Relaxed structures: amorphous Zr40Bi34Te26 oxide

A learned potential made each cell by melting and quenching, and DFT then relaxed it at 0 K.

A cell of the glass, with its volume free (Bi12O64Te9Zr14), relaxed in r2SCAN+rVV10:
99
Lattice="11.474 0 0 0 11.474 0 0 0 11.474" pbc="T T T"
O 2.271 3.525 0.035
O 5.621 5.337 0.141
Zr 6.454 8.831 0.071
Bi 0.265 2.952 0.66
Te 7.244 4.839 0.933
O 6.783 10.658 0.974
Te 6.708 1.046 1.054
O 0.279 5.119 1.091
O 11.032 7.794 1.22
O 8.481 1.358 1.415
Bi 3.565 2.496 1.586
O 6.05 7.759 1.691
O 3.08 8.499 1.789
Te 10.462 9.406 1.962
O 6.314 3.682 2.098
Bi 4.308 6.609 2.165
O 3.175 0.383 2.321
O 1.596 2.386 2.34
O 11.085 0.852 2.439
Te 10.562 5.551 2.507
O 10.248 3.642 2.589
O 6.013 0.909 2.835
O 0.599 9.89 2.792
Bi 4.475 10.28 2.985
Zr 9.468 1.738 3.138
Zr 1.348 0.419 3.355
O 3.861 3.69 3.432
O 9.636 8.632 3.49
O 0.333 5.807 3.879
O 8.663 0.031 3.973
O 5.789 5.787 4.019
O 7.828 2.732 4.102
O 3.991 7.677 4.148
Zr 5.86 3.72 4.197
O 2.645 10.268 4.243
Bi 7.702 7.154 4.376
O 9.089 5.435 4.724
Te 2.07 8.475 4.731
Zr 6.911 0.692 4.868
O 5.393 10.698 4.934
O 1.622 1.756 5.045
O 10.184 2.047 5.147
Bi 2.314 3.915 5.136
O 0.177 11.264 5.132
O 5.398 2.08 5.367
Bi 9.649 9.996 5.488
Zr 4.602 6.45 5.787
Zr 8.881 3.63 5.951
O 6.899 4.283 6.044
O 4.375 4.372 5.97
O 2.421 6.274 6.017
Bi 10.803 6.328 5.96
O 6.286 7.628 5.989
O 8.974 7.771 6.092
O 0.601 8.737 6.091
O 11.014 4.151 6.233
O 7.612 10.706 6.235
Te 0.019 1.272 6.278
O 3.187 8.855 6.328
O 7.689 1.869 6.43
Bi 5.604 9.787 6.864
O 10.079 0.103 7.186
Zr 5.9 2.885 7.242
O 1.917 3.921 7.616
O 9.03 5.223 7.623
O 5.98 0.38 7.739
O 4.379 6.675 7.824
Bi 1.753 9.641 7.778
O 9.485 2.733 7.941
Zr 8.173 0.61 8.036
Zr 2.335 6.04 8.063
Bi 8.031 7.2 8.133
Zr 11.291 3.777 8.291
O 4.252 2.159 8.395
O 8.158 9.825 8.5
O 3.741 10.685 8.506
O 0.314 5.787 8.567
O 6.339 4.736 8.719
O 7.12 2.309 8.855
O 1.992 7.926 8.905
O 9.917 7.963 8.935
Zr 8.293 3.979 9.321
Te 4.739 0.519 9.423
O 0.778 2.399 9.436
Zr 2.647 2.998 9.548
O 3.364 4.964 9.5
Zr 5.127 6.032 9.662
O 6.108 7.811 9.875
Te 9.473 9.91 9.861
O 8.741 0.248 10.015
O 10.287 4.18 10.081
O 8.376 5.967 10.249
Bi 10.562 6.409 10.407
O 3.302 1.24 10.524
O 3.704 7.096 11.148
O 8.48 8.963 11.166
O 7.683 3.457 11.262
O 4.536 9.754 11.308
Te 2.929 8.764 11.384

A cell of the glass, with its volume free (Bi12O64Te9Zr14), relaxed in r2SCAN+rVV10:
99
Lattice="11.692 0 0 0 11.692 0 0 0 11.692" pbc="T T T"
O 1.735 7.144 0.106
O 4.553 2.822 0.243
O 4.598 8.88 0.18
Te 8.008 0.108 0.295
O 9.564 10.67 0.349
O 8.185 3.542 0.537
O 0.123 0.928 0.571
Bi 10.42 2.73 0.687
Te 5.103 7.199 0.943
O 6.955 7.553 0.889
Bi 0.216 8.621 0.885
Bi 2.611 2.567 1.05
Te 1.319 5.56 1.093
O 7.014 10.542 1.385
O 2.917 4.944 1.759
Bi 4.789 10.994 1.873
O 3.702 1.196 2.328
O 9.892 1.153 2.369
O 1.04 6.959 2.446
Te 0.039 0.587 2.643
O 0.718 2.281 2.834
O 4.892 7.315 2.794
Bi 8.415 9.05 2.756
Bi 5.454 2.582 2.946
O 5.949 0.497 3.499
O 10.711 8.501 3.726
O 6.416 9.286 3.659
Te 8.637 4.517 3.777
O 7.015 5.578 3.8
O 9.061 10.635 3.949
O 7.455 3.043 4.084
Zr 0.631 7.408 4.409
O 10.003 3.095 4.46
O 4.219 3.457 4.528
Bi 8.793 1.138 4.619
O 0.509 5.381 4.642
Zr 6.266 7.313 4.582
O 8.289 7.758 4.55
O 11.311 0.402 4.662
Te 3.389 5.302 4.782
O 1.138 9.52 4.756
Zr 10.69 10.059 5.096
Zr 5.73 10.63 5.053
O 3.794 10.844 5.293
O 9.38 5.262 5.443
O 4.876 6.11 5.589
O 2.367 7.165 5.571
Zr 11.381 3.962 5.773
O 6.974 0.012 6.095
O 1.128 2.504 6.078
O 5.614 8.804 6.103
Zr 9.055 7.096 6.321
O 11.427 7.439 6.345
Zr 2.241 10.114 6.34
O 9.714 0.015 6.439
O 2.718 4.655 6.436
Bi 3.255 2.214 6.532
O 9.563 9.109 6.611
O 7.186 6.802 6.698
Zr 0.006 0.871 6.851
O 0.14 10.441 6.872
O 2.056 0.317 7.062
O 10.46 2.553 7.114
Zr 1.493 6.365 7.313
O 0.054 4.975 7.521
Bi 5.35 7.479 7.808
O 1.639 8.71 7.783
Bi 8.154 10.966 7.756
Zr 11.154 8.835 8.04
O 8.293 1.195 8.491
O 9.607 7.271 8.491
O 3.648 2.793 8.597
O 3.008 6.518 8.648
O 4.135 9.306 8.678
O 5.142 0.196 8.942
O 11.382 0.83 8.913
Zr 9.723 2.343 8.961
O 0.322 7.233 9.177
O 10.177 10.042 9.327
O 8.666 3.994 9.49
O 6.528 8.55 9.462
Te 1.524 3.243 9.599
Bi 2.474 8.252 9.765
Te 10.364 6.176 9.902
Zr 5.33 10.296 10.03
Zr 4.607 1.777 10.135
O 6.49 2.544 10.13
O 11.394 3.185 10.336
O 7.365 10.898 10.451
O 2.317 1.775 10.558
O 8.499 6.266 10.572
Zr 11.086 11.409 10.609
Te 7.245 4.17 10.739
O 9.578 1.336 10.91
O 2.033 4.512 10.888
Bi 8.154 8.385 10.859
O 0.773 9.977 11.008
O 10.543 7.439 11.432
O 4.714 11.662 11.494

A cell of the glass, with its volume free (Bi12O64Te9Zr14), relaxed in r2SCAN+rVV10:
99
Lattice="11.504 0 0 0 11.504 0 0 0 11.504" pbc="T T T"
O 3.844 10.07 0.015
O 7.016 10.091 0.007
O 8.911 1.877 0.077
O 1.754 6.781 0.068
Bi 6.574 2.251 0.196
O 2.178 3.827 0.46
O 4.914 3.76 0.614
Te 10.539 1.509 0.844
Bi 0.64 5.168 0.926
Zr 3.537 8.009 0.859
Bi 2.237 11.373 1.104
O 4.542 6.2 1.178
Zr 5.594 10.722 1.245
O 9.48 6.525 1.383
O 1.861 9.219 1.406
Bi 8.862 8.587 1.563
O 5.173 8.733 1.778
O 10.954 9.188 1.871
O 6.407 1.027 1.97
Te 3.817 4.224 2.15
O 9.884 0.316 2.194
O 3.458 2.373 2.572
Te 0.983 8.032 2.682
O 3.779 11.207 2.656
O 2.859 7.508 2.933
O 1.12 0.346 3.097
O 5.339 4.395 3.311
O 6.488 10.216 3.271
O 10.296 3.06 3.48
Zr 10.943 10.645 3.53
O 9.183 9.443 3.675
O 8.181 4.724 3.845
Te 10.014 4.946 3.8
O 6.834 7.324 3.875
Bi 4.989 8.561 3.906
Bi 7.263 0.532 4.005
Zr 2.887 1.038 4.033
O 0.872 9.191 4.14
Zr 6.405 5.296 4.724
O 1.331 2.501 4.829
O 9.779 7.003 4.856
Zr 8.108 8.451 5.028
O 5.524 0.554 5.328
O 3.72 2.507 5.37
Bi 10.784 2.251 5.527
O 10.648 11.227 5.451
O 10.434 4.554 5.663
O 7.99 10.534 5.684
O 5.069 6.415 5.805
O 2.401 11.449 5.783
O 6.276 3.846 6.133
O 6.396 8.743 6.237
Te 2.303 3.492 6.307
O 4.078 9.435 6.321
O 7.956 6.175 6.388
Te 2.258 9.789 6.643
Zr 5.3 2.204 6.822
Te 9.777 6.587 6.805
O 7.311 1.278 6.927
O 9.249 8.474 6.874
Zr 6.204 10.693 6.951
Zr 9.542 10.587 7.12
O 0.826 2.673 7.317
Zr 4.957 7.652 7.369
O 3.507 2.986 7.744
O 3.03 7.335 7.797
O 9.842 0.939 7.91
O 4.892 0.472 7.977
O 8.861 3.344 8.222
Bi 7.128 4.862 8.217
O 7.822 10.644 8.274
O 2.468 10.298 8.447
Te 8.059 1.667 8.644
O 6.224 2.724 8.743
O 5.379 9.544 8.708
O 10.824 9.855 8.657
Bi 11.139 4.172 8.882
O 8.991 6.139 8.873
O 6.071 6.877 8.881
O 0.521 7.349 9.126
Bi 0.545 0.711 9.188
O 1.732 4.661 9.252
Zr 2.537 6.523 9.53
Zr 4.109 11.068 9.625
O 4.192 5.133 9.711
Bi 7.284 8.877 9.739
O 0.013 2.527 10.115
Bi 3.231 3.223 10.103
Te 11.426 8.812 10.117
O 2.517 0.766 10.176
O 4.068 7.558 10.482
O 7.298 4.752 10.712
O 9.73 8.198 10.699
O 10.693 4.999 10.894
O 5.209 0.674 11.048
Zr 5.567 5.959 10.985
Zr 8.865 6.05 10.962
O 11.2 0.082 11.209
O 7.192 7.255 11.371

A cell of the glass, with its volume free (Bi12O64Te9Zr14), relaxed in r2SCAN+rVV10:
99
Lattice="11.6878 0 0 0 11.6878 0 0 0 11.6878" pbc="T T T"
O 11.291 11.526 0.159
O 10.694 9.127 0.514
O 2.326 10.573 0.543
O 5.631 4.679 0.629
O 8.294 5.902 0.597
O 8.643 11.387 1.276
O 0.242 2.309 1.382
Zr 6.427 2.688 1.376
O 1.495 8.065 1.41
Zr 0.49 10.047 1.439
O 10.664 6.453 1.488
O 5.512 7.405 1.495
Te 3.527 7.851 1.714
Zr 9.076 5.381 2.47
O 3.302 6.14 2.457
O 6.711 1.041 2.604
Te 10.602 1.773 2.625
O 7.39 4.146 2.64
Zr 5.876 5.62 2.582
Bi 3.006 2.319 2.85
O 4.841 3.415 2.794
O 11.468 11.506 2.765
Te 7.697 11.106 2.871
O 10.285 3.793 3.107
Bi 0.362 6.96 3.081
O 7.614 6.656 3.167
O 0.156 9.072 3.326
O 9.062 9.331 3.824
O 8.907 0.236 4.047
O 2.1 3.842 4.028
O 10.06 6.389 4.06
O 11.533 1.858 4.288
O 5.188 5.935 4.375
O 3.897 1.265 4.476
Bi 10.71 10.487 4.593
Zr 3.397 5.212 4.791
Bi 8.51 7.587 4.929
Bi 5.957 2.105 5.142
Bi 11.32 3.842 5.153
O 2.419 6.817 5.43
O 4.665 3.684 5.733
O 9.559 3.088 6.223
O 10.552 8.362 6.317
Bi 3.026 1.536 6.539
O 5.839 8.668 6.629
O 9.635 5.806 6.694
O 5.172 1.012 6.852
O 2.901 4.763 6.919
O 2.315 11.295 6.857
O 0.58 2.565 7.023
O 6.737 3.072 7.171
O 8.416 0.617 7.313
O 3.149 8.778 7.349
O 6.846 5.515 7.356
Zr 2.543 6.81 7.449
O 10.773 11.418 7.473
Zr 8.473 4.283 7.564
O 0.698 5.845 7.556
Te 4.671 9.88 7.619
Zr 4.934 4.394 7.678
Zr 10.339 1.772 7.765
Te 10.334 7.188 7.773
O 4.561 6.416 7.91
O 8.473 7.768 8.042
Zr 6.473 7.361 8.097
Te 9.134 10.517 8.07
Zr 1.337 4.044 8.296
O 10.758 3.927 8.447
Bi 1.341 10.233 8.394
Bi 6.89 1.445 8.634
O 3.363 3.026 8.715
O 8.678 2.661 8.844
O 5.747 9.183 9.08
O 1.523 7.881 9.398
O 3.339 10.21 9.414
O 2.582 5.521 9.519
O 10.282 9.72 9.464
O 5.695 4.013 9.591
O 8.782 5.154 9.567
O 10.825 1.448 9.687
O 8.317 11.312 9.675
O 1.655 0.238 9.859
O 6.539 6.908 10.195
O 0.818 3.459 10.271
Te 10.412 4.113 10.294
O 11.275 5.8 10.351
Te 1.753 6.659 10.782
Bi 3.877 3.469 10.879
Zr 7.071 4.897 10.904
Te 3.275 11.56 10.915
Zr 0.526 1.541 11.126
Bi 6.065 8.641 11.307
Zr 9.516 10.623 11.259
Bi 9.701 7.324 11.354
O 3.52 7.43 11.488
O 2.563 1.628 11.635
O 8.14 9.016 11.551
O 5.185 1.972 11.665
O 7.791 3.185 11.685

A cell of the glass, with its volume free (Bi12O64Te9Zr14), relaxed in r2SCAN+rVV10:
99
Lattice="11.6893 0 0 0 11.6893 0 0 0 11.6893" pbc="T T T"
O 8.523 9.178 0.061
O 0.642 7.624 0.179
O 3.936 6.673 0.302
O 5.544 9.223 0.361
O 8.888 0.759 0.615
Zr 7.571 10.936 0.562
O 10.347 4.113 0.738
O 9.664 6.651 0.653
Zr 11.616 5.703 0.785
O 6.321 2.827 1.216
Zr 7.891 7.638 1.189
Bi 4.563 1.24 1.375
Bi 8.727 2.684 1.425
Bi 3.372 4.846 1.518
Zr 3.922 8.364 1.454
Te 0.23 9.208 1.476
O 6.484 0.313 2.128
O 1.45 5.316 2.221
O 1.911 8.425 2.285
O 3.897 10.581 2.331
O 0.887 10.866 2.277
O 6.358 6.654 2.381
O 7.374 9.638 2.374
O 11.347 6.795 2.722
O 3.667 6.585 2.893
O 3.681 2.537 2.953
O 8.935 7.643 2.981
Zr 5.722 10.616 3.355
O 4.953 8.622 3.473
Zr 1.631 6.671 3.875
Bi 2.214 10.408 3.897
Te 5.492 6.88 4.029
Te 10.023 6.357 4.055
Bi 8.449 9.305 4.398
O 4.732 0.364 4.599
O 2.386 4.73 4.67
O 0.864 8.455 4.678
O 1.857 0.78 4.803
Zr 3.507 1.944 4.836
O 0.008 5.752 4.961
O 7.086 7.667 5.081
O 6.68 10.54 5.14
O 10.056 7.849 5.242
O 3.121 7.219 5.385
O 10.474 10.69 5.402
Bi 11.594 3.457 5.664
O 4.508 3.552 5.909
O 9.435 3.033 6.234
Zr 11.497 9.039 6.256
Te 3.031 4.573 6.425
O 4.554 9.389 6.422
O 2.036 2.857 6.475
O 1.479 10.219 6.523
Zr 5.358 11.32 6.59
O 9.076 5.908 6.746
Te 9.868 0.175 6.804
O 11.433 1.27 6.774
O 3.637 0.767 6.891
Zr 1.65 0.386 7.042
Te 3.393 8.09 7.066
O 6.752 0.876 7.228
Bi 7.508 7.217 7.343
O 0.059 4.561 7.39
O 4.628 6.719 7.48
O 8.498 9.074 7.515
Te 8.301 3.298 7.696
O 11.492 7.796 7.853
O 10.68 10.67 8.007
Zr 10.572 5.993 8.152
O 8.791 1.723 8.641
O 5.294 11.123 8.765
O 9.292 4.332 8.934
O 1.56 11.616 9.002
Zr 6.99 0.622 9.232
O 3.591 4.269 9.257
O 8.906 6.963 9.27
O 4.236 8.66 9.34
Bi 3.796 1.968 9.421
Bi 9.488 9.238 9.498
O 2.448 6.537 9.596
O 6.233 2.554 9.735
Te 1.697 4.546 9.671
Bi 4.616 6.582 9.84
O 1.739 2.523 9.913
O 8.166 10.9 9.925
Bi 1.516 8.511 10.106
O 11.119 5.755 10.229
Zr 4.567 10.276 10.578
Zr 9.021 5.472 10.822
Bi 1.12 0.537 10.941
O 3.27 0.268 11.009
O 6.024 0.097 11.16
Te 6.054 3.73 11.25
O 8.052 3.618 11.287
O 4.253 2.82 11.412
O 7.288 6.33 11.421
O 0.318 10.114 11.441
O 2.95 9.29 11.547
O 1.692 4.715 11.555

A cell of the glass, with its volume free (Bi12O66Te10Zr14), relaxed in r2SCAN+rVV10:
102
Lattice="11.7249 0 0 0 11.7249 0 0 0 11.7249" pbc="T T T"
Te 2.344 11.332 0.126
Te 9.164 9.296 0.259
O 10.188 7.768 0.464
O 5.021 8.865 0.697
O 6.076 3.906 0.857
Zr 6.877 6.009 1.066
Bi 1.276 4.26 1.202
Zr 10.47 0.674 1.269
Zr 7.957 2.89 1.314
O 0.95 0.434 1.426
O 10.075 2.763 1.42
O 10.276 10.318 1.392
O 8.468 0.674 1.5
Zr 4.62 2.72 1.483
O 3.408 4.281 1.762
O 11.19 5.414 1.783
O 6.246 1.484 1.875
O 5.172 6.506 2.221
O 7.336 7.798 2.232
O 1.897 6.003 2.438
O 6.283 10.475 2.487
O 7.853 4.813 2.558
Te 0.077 6.887 2.774
Zr 5.28 8.591 2.822
O 3.383 1.585 2.888
O 3.577 9.923 3.004
Te 7.182 0.335 3.148
O 0.959 3.098 3.061
O 10.997 1.029 3.334
Zr 1.405 1.068 3.338
Zr 3.821 5.533 3.427
O 8.184 2.421 3.515
O 5.173 3.631 3.496
Bi 10.377 3.096 3.576
O 9.945 6.991 3.551
Bi 8.434 8.524 3.855
O 3.664 7.596 3.98
Te 2.444 9.167 4.298
O 5.887 1.046 4.423
Bi 7.167 4.154 4.478
O 0.277 6.065 4.514
O 1.606 11.102 4.534
Zr 4.233 2.181 4.724
O 6.259 8.64 4.695
O 3.136 4.296 4.976
O 5.225 5.848 5.213
O 8.088 6.809 5.229
O 2.168 1.772 5.328
Zr 10.164 6.294 5.579
Bi 1.162 3.821 5.675
O 11.007 2.199 5.918
O 9.246 4.478 5.94
O 3.335 9.645 5.893
Zr 6.366 7.085 6.218
O 4.333 0.643 6.327
O 10.158 8.126 6.349
O 5.124 3.18 6.437
Bi 6.302 10.423 6.602
Bi 2.388 11.589 6.614
Te 10.75 0.467 6.753
O 11.38 5.443 7.056
Bi 4.11 4.928 7.235
O 5.893 8.583 7.538
O 9.219 1.18 7.63
O 2.028 4.003 7.637
O 8.261 10.298 7.612
Bi 10.193 3.666 7.833
Zr 5.116 1.774 7.931
O 6.086 6.013 7.967
O 11.035 10.449 8.089
O 0.188 1.033 8.171
Zr 9.754 8.78 8.18
O 6.017 11.697 8.343
O 6.986 2.33 8.648
O 3.266 1.237 8.67
Bi 0.931 6.067 8.736
O 8.272 7.52 8.752
O 4.367 3.455 9.075
O 8.587 4.5 9.091
O 11.062 7.529 9.128
Bi 8.022 0.224 9.189
O 4.063 7.535 9.53
Zr 6.324 7.472 9.502
O 11.398 4.73 9.693
Te 2.713 2.626 9.838
Zr 11.622 11.315 9.846
Te 7.14 3.74 10.079
O 6.445 9.514 10.13
O 9.849 9.877 10.272
O 1.625 0.806 10.548
Bi 9.642 6.197 10.501
O 3.86 10.609 10.578
O 2.466 5.435 10.725
O 10.507 0.707 10.958
O 7.799 2.228 11.032
O 1.108 10.131 11.09
O 5.355 6.119 11.163
Te 3.602 6.865 11.218
O 7.571 7.142 11.188
O 3.737 2.14 11.409
Te 5.522 10.405 11.477
O 8.241 4.648 11.711
